Relaxed surfaces of Ba9Nb10O30 (P-1)

Miller indices refer to the conventional cell with roughly a = 9.2 Å, b = 9.2 Å, c = 9.2 Å, alpha = 101.5°, beta = 113.5°, gamma = 90.0°. A slab's termination, or an adsorbate's site, needn't be the most stable one. Unless it was free, the lattice is the bulk crystal's, which may come from another functional.

A (001) slab (18 Ba, 20 Nb and 60 O atoms), relaxed in r2SCAN with the first 49 atoms held:
98
Lattice="9.121 0 0 0.0054 9.1228 0 0 0 30.1274" pbc="T T F"
Ba 3.644 1.819 11.943
Ba 9.118 0.009 11.988
O 6.38 0.914 11.986
O 0.914 2.736 11.988
Ba 7.297 3.649 11.988
O 4.559 4.561 11.987
Ba 1.83 5.478 12.032
O 8.214 6.383 11.989
Ba 5.477 7.288 11.987
O 2.739 8.21 11.988
O 4.559 0.002 14.03
O 1.823 0.911 14.027
Nb 6.38 0.911 14.028
O 8.207 1.821 14.031
O 5.474 2.736 14.029
O 2.754 3.62 13.998
O 9.096 4.545 14.004
Nb 4.532 4.573 14.05
O 6.387 5.472 14.031
O 3.678 6.402 14
O 0.896 7.327 14.002
O 7.296 8.209 14.032
Nb 0.93 2.766 14.053
Nb 8.242 6.371 14.061
Nb 2.723 8.183 14.051
O 6.383 0.911 16.071
Ba 3.626 1.868 16.066
O 0.902 2.688 16.071
Ba 7.344 3.669 16.071
O 4.604 4.55 16.068
O 8.167 6.396 16.073
Ba 5.427 7.276 16.07
O 2.747 8.257 16.07
Ba 0.023 9.078 16.075
O 4.558 0.002 18.11
O 1.821 0.911 18.114
Nb 6.385 0.911 18.113
O 8.206 1.821 18.111
O 5.474 2.737 18.109
Nb 0.926 2.762 18.09
O 2.753 3.618 18.139
O 9.093 4.543 18.142
Nb 4.529 4.575 18.08
O 6.383 5.473 18.11
O 3.675 6.4 18.137
Nb 8.239 6.373 18.091
O 0.896 7.326 18.143
Nb 2.72 8.18 18.088
O 7.296 8.209 18.112
Ba 0.102 0.033 7.955
O 6.634 0.869 7.982
O 0.664 2.78 7.991
Ba 7.2 3.622 7.955
O 4.606 4.812 7.991
Ba 1.857 5.375 7.96
O 8.21 6.38 7.961
Ba 5.442 7.394 7.954
O 2.693 7.962 7.99
O 1.787 0.887 9.928
Nb 6.372 0.927 9.878
Nb 0.922 2.724 9.89
O 5.506 2.759 9.921
O 2.712 3.684 9.929
Nb 4.544 4.549 9.89
Nb 8.214 6.386 9.914
Nb 2.755 8.218 9.891
O 4.59 9.085 9.922
O 8.206 1.825 10.024
O 0.003 4.574 9.964
O 6.399 5.473 9.963
O 3.648 6.385 10.028
O 0.901 7.298 9.962
O 7.301 8.199 9.958
Ba 0 0.005 20.215
O 6.383 0.912 20.171
Ba 3.645 1.817 20.208
O 0.913 2.739 20.168
Ba 7.289 3.652 20.209
O 4.554 4.563 20.165
Ba 1.824 5.471 20.161
O 8.213 6.384 20.169
Ba 5.479 7.294 20.209
O 2.735 8.204 20.168
Nb 6.382 0.911 22.115
Nb 0.91 2.74 22.105
Nb 4.555 4.56 22.102
Nb 8.214 6.385 22.106
Nb 2.738 8.205 22.105
O 1.822 0.911 22.182
O 8.206 1.826 22.184
O 5.468 2.736 22.182
O 2.737 3.65 22.178
O 9.122 4.559 22.18
O 6.383 5.472 22.18
O 3.648 6.385 22.178
O 0.912 7.295 22.18
O 7.3 8.21 22.184
O 4.563 9.119 22.183

A (21-1) slab (27 Ba, 30 Nb and 90 O atoms), relaxed in r2SCAN with the first 49 atoms held:
147
Lattice="11.5431 0 0 -2.8758 14.4321 0 0 0 26.0842" pbc="T T F"
Nb 2.882 0.033 11.994
O 4.348 1.421 12.047
O 7.21 1.446 12.017
O 10.099 1.446 12.018
Nb 0.036 2.886 11.999
Nb 5.731 2.882 11.991
O 7.211 4.334 12.014
O 10.099 4.336 12.02
Nb 2.888 5.742 12.001
Nb 8.655 5.777 12.017
O 1.442 7.22 12.019
O 4.33 7.22 12.018
O 7.218 7.219 12.016
O 10.101 7.22 12.018
Nb 0.005 8.662 12.019
Nb 5.771 8.697 12.034
O -1.44 10.103 12.015
O 1.448 10.106 12.021
O 4.311 10.089 11.983
O 7.238 10.085 11.979
Nb 2.928 11.557 12.044
Nb 8.624 11.553 12.036
O -1.44 12.993 12.017
O 1.45 12.993 12.019
O 4.312 13.018 11.988
O 7.24 13.016 11.984
Nb 5.778 14.406 12.042
O 1.42 1.423 12.051
O 1.421 4.354 12.056
O 4.348 4.35 12.052
Ba 2.881 2.887 14.008
Ba 8.657 2.889 14.047
O 2.883 0.002 14.058
O 8.651 0.048 14.06
O -0.004 2.889 14.057
O 5.769 2.886 14.057
Ba 0.002 5.781 14.105
O 2.886 5.778 14.057
Ba 5.768 5.779 14.066
O 8.657 5.782 14.056
O 5.775 8.62 14.054
O 0 8.665 14.056
Ba 2.923 8.691 14.054
Ba 8.621 8.699 14.054
Ba 0.003 11.55 14.057
O 8.699 11.546 14.055
O 2.851 11.554 14.059
Ba 2.928 14.4 14.06
Ba 8.627 14.409 14.059
O 1.423 1.427 7.897
O 4.344 1.426 7.894
O 1.424 4.35 7.899
O 4.348 4.35 7.898
Nb 8.655 0.023 8.042
O 7.21 1.445 7.965
O 10.101 1.445 7.968
O 7.21 4.33 7.964
O 10.102 4.331 7.963
Nb 8.658 5.75 8.032
O 1.443 7.213 7.961
O 4.332 7.216 7.965
O 7.214 7.216 7.954
O 10.104 7.213 7.95
Nb 0.011 8.644 8.031
Nb 5.766 8.654 8.036
O -1.44 10.104 7.954
O 1.448 10.106 7.956
O 4.331 10.109 7.956
O 7.218 10.107 7.954
Nb 2.886 11.566 8.042
Nb 8.667 11.561 8.038
O -1.44 12.994 7.962
O 1.451 12.995 7.965
O 4.333 12.996 7.96
O 7.22 12.996 7.957
Nb 2.882 0.072 8.05
Nb 0.067 2.889 8.052
Nb 5.702 2.89 8.05
Nb 2.886 5.707 8.052
Ba 0.029 0.039 9.928
Ba 5.736 0.038 9.926
Ba 8.656 2.882 9.913
Ba 0.035 5.736 9.925
Ba 5.737 5.746 9.925
Ba 2.889 8.651 9.914
Ba 8.659 8.657 9.907
Ba 0.005 11.56 9.92
O 2.882 0 9.952
O 8.654 -0.001 9.962
O -0.003 2.892 9.956
O 5.77 2.888 9.952
O 2.883 5.778 9.956
O 8.661 5.776 9.958
O 0.003 8.655 9.959
O 5.774 8.666 9.959
O 2.896 11.553 9.963
Ba 5.776 11.558 9.965
O 8.657 11.552 9.958
Nb 2.878 0.018 16.105
O 1.451 1.446 16.059
O 4.328 1.45 16.102
O 7.204 1.446 16.104
O 10.087 1.443 16.066
Nb -0.004 2.911 16.134
Nb 5.769 2.893 16.113
O 1.466 4.305 16.095
O 4.327 4.322 16.072
O 7.213 4.323 16.079
O 10.07 4.304 16.101
Nb 2.85 5.779 16.141
O 4.326 7.231 16.071
O 7.219 7.231 16.073
O 1.47 7.254 16.1
O 10.073 7.253 16.104
Nb 0 8.645 16.146
Nb 5.773 8.688 16.086
O -1.452 10.106 16.059
O 1.456 10.108 16.065
O 7.236 10.081 16.149
Nb 2.921 11.541 16.09
Nb 8.628 11.535 16.083
O -1.44 12.998 16.105
O 1.448 13.002 16.105
Nb 5.779 14.41 16.089
Nb 8.692 5.785 16.156
O 4.309 10.082 16.155
O 4.313 13.012 16.162
O 7.237 13.008 16.158
O 0.007 2.663 18.038
O 3.08 5.77 18.041
Ba 5.769 5.803 18.038
O 8.463 5.776 18.046
O 0.001 8.889 18.042
Ba 5.772 11.53 17.987
O 2.876 0.041 18.061
Ba 5.778 0.009 18.075
O 8.657 0.056 18.057
O 5.764 2.893 18.065
Ba 8.728 2.925 18.072
Ba 2.802 2.959 18.08
Ba 2.827 8.613 18.075
O 5.775 8.62 18.057
Ba 8.717 8.626 18.079
O 2.849 11.545 18.055
O 8.698 11.518 18.051
Ba 0.006 11.572 18.052
Ba 8.651 14.408 18.073

A (100) slab (18 Ba, 20 Nb and 60 O atoms), relaxed in r2SCAN with the first 44 atoms held:
98
Lattice="9.128 0 0 1.8224 8.9371 0 0 0 32.4605" pbc="T T F"
O 2.744 0.379 12.896
O 0.903 2.57 12.906
O 8.177 4.837 12.911
O 6.394 7.078 12.898
O 7.308 2.237 13.73
Nb 2.728 2.275 13.704
Ba 5.442 4.486 13.717
Nb 8.25 6.683 13.713
Ba 1.829 8.894 13.712
O 3.681 6.731 13.758
O 4.572 1.87 14.561
O 2.753 4.082 14.601
O 10.029 6.348 14.607
O 8.221 8.57 14.567
O 1.831 1.493 15.394
Nb 6.397 1.498 15.396
Ba 9.153 3.747 15.354
Nb 2.732 5.95 15.363
O 7.307 5.964 15.396
Ba 5.487 8.199 15.388
O 8.224 1.123 16.229
O 6.399 3.356 16.227
O 4.571 5.592 16.229
O 2.743 7.827 16.231
Nb 0.923 0.749 17.062
O 5.489 0.754 17.064
Ba 3.655 2.985 17.071
O 1.835 5.22 17.063
Nb 6.41 5.233 17.095
Ba 9.118 7.437 17.104
O 2.748 0.376 17.898
O 0.922 2.613 17.892
O 8.241 4.835 17.851
O 6.389 7.102 17.857
O 0.012 0.01 18.728
Ba 7.313 2.29 18.747
O 5.461 4.453 18.7
Nb 10.021 4.5 18.745
Ba 3.701 6.698 18.742
Nb 6.414 8.909 18.754
O 10.093 6.347 19.548
O 4.576 1.868 19.562
O 2.748 4.106 19.561
O 8.239 8.613 19.552
O 5.572 8.27 7.492
O 9.339 3.891 7.557
Ba 7.429 2.334 8.619
Ba 3.732 6.77 8.684
Nb 4.62 0.043 8.896
O 0.09 0.171 8.897
O 5.663 4.52 8.895
Nb 1.013 4.549 9.021
O 2.825 4.112 9.347
O 10.072 6.41 9.349
O 4.589 1.885 9.427
O 8.241 8.581 9.429
O 9.091 3.693 10.349
Nb 4.647 3.796 10.321
Nb 10.125 8.256 10.323
O 5.474 8.19 10.359
Ba 1.849 1.524 10.506
Ba 7.342 5.973 10.511
O 8.193 1.125 11.241
O 6.393 3.328 11.241
O 4.6 5.597 11.194
O 2.756 7.853 11.195
O 3.689 2.931 12.016
O 9.088 7.495 12.02
Ba 5.509 0.769 12.144
Nb 8.215 2.978 12.12
Nb 4.508 7.404 12.1
Ba 1.811 1.477 20.315
Nb 10.055 8.206 20.339
O 9.182 3.689 20.439
Nb 4.634 3.78 20.358
O 5.453 8.252 20.442
O 8.255 1.121 21.217
O 2.749 7.856 21.218
O 6.386 3.33 21.264
O 4.542 5.587 21.265
Ba 1.8 5.211 21.948
Ba 5.472 0.722 21.953
Nb 8.145 2.927 22.136
O 3.668 2.994 22.099
Nb 4.496 7.387 22.137
O 9.179 7.49 22.109
O 2.731 0.361 23.032
O 0.901 2.602 23.03
O 8.198 4.773 23.11
O 6.317 7.071 23.11
Nb 8.129 6.634 23.437
O 7.23 2.075 23.562
Nb 2.699 2.203 23.562
O 3.479 6.662 23.563
Ba 5.409 4.414 23.776
Ba 10.841 8.848 23.841
O 8.931 7.292 24.901
O 3.57 2.912 24.967

A (11-1) slab (18 Ba, 20 Nb and 60 O atoms), relaxed in r2SCAN:
98
Lattice="9.9998 0 0 -3.3363 11.0505 0 0 0 29.3259" pbc="T T F"
O 5.919 10.822 7.591
Nb 4.713 10.376 8.836
Ba 1.464 0.536 9.044
O 6.642 0.529 9.107
O 5.623 3.045 9.141
O 4.352 8.507 9.061
Ba -0.113 5.965 9.167
O 0.62 3.276 9.286
O -1.118 8.698 9.286
Nb 5.027 1.509 9.879
Nb 3.137 7.17 9.96
O 1.466 8.005 10.039
O 0.57 10.853 10.056
Ba 8.225 2.611 10.32
O 2.432 5.358 10.315
O 5.82 10.787 10.326
O 3.248 2.453 10.396
O 7.622 5.351 10.395
Ba 6.698 7.97 10.435
Nb -0.092 9.122 10.814
Nb 1.629 3.491 10.904
Ba 4.984 4.466 11.511
O 4.268 7.124 11.529
O 5.768 1.736 11.619
O 0.795 1.778 11.596
O 0.024 4.564 11.637
O -0.806 7.304 11.624
O -1.71 10.092 11.574
Nb -1.67 5.537 12.208
Nb 9.936 0.006 12.262
O 0.785 9.326 12.722
Ba 3.314 0.99 12.824
O 8.341 1.029 12.833
O 2.508 3.796 12.821
O 7.476 3.758 12.774
O 6.679 6.528 12.838
O 5.851 9.271 12.813
Ba 1.638 6.569 12.868
Nb 6.664 1.979 13.448
Nb 4.992 7.551 13.418
O 3.317 8.506 14.038
Ba -1.643 8.557 14.033
O 0.804 0.248 14.053
O 5.813 0.277 14.098
Ba 0.037 3.046 14.069
O 4.99 3.034 14.078
O -0.84 5.765 14.066
O 4.171 5.768 14.08
Nb 1.664 9.555 14.61
Nb 3.322 4.017 14.716
O 2.509 2.243 15.228
O 0.815 7.803 15.245
O -0.004 10.537 15.248
O 7.518 2.273 15.273
Ba 6.628 5.014 15.293
O 1.668 5.065 15.288
O 5.826 7.806 15.26
Ba 4.948 10.525 15.257
Nb 1.658 0.542 15.878
Nb -0.006 6.02 15.908
O -0.019 1.491 16.493
Ba 5.008 1.531 16.502
O -0.865 4.3 16.513
O -1.693 7.043 16.487
Ba 3.348 7.002 16.458
O 2.477 9.776 16.505
O 4.201 4.245 16.604
O -2.491 9.813 16.552
Nb 8.386 2.515 17.064
Nb 6.655 8.034 17.118
O 7.527 0.742 17.73
O 2.553 0.785 17.707
O 5.792 6.267 17.702
O 4.962 9.008 17.689
O 6.695 3.479 17.751
O 0.717 6.448 17.796
Ba 0.001 9.105 17.815
Nb 3.357 10.08 18.422
Nb 5.077 4.449 18.512
O 5.074 0.068 18.93
Ba 8.288 5.601 18.891
O 7.363 8.22 18.931
O -0.834 2.784 18.999
O 2.554 8.213 19.011
Ba -3.24 10.96 19.006
O 4.416 2.718 19.27
O 3.519 5.566 19.287
Nb 3.294 1.011 19.447
Nb 1.849 6.401 19.366
O 6.103 4.873 20.04
O 4.365 10.295 20.04
O 1.68 1.992 20.219
Ba 5.099 7.606 20.158
O -0.637 10.526 20.185
Ba 6.858 1.985 20.282
O 0.634 5.064 20.265
Nb 0.273 3.195 20.49
O 9.067 2.749 21.735
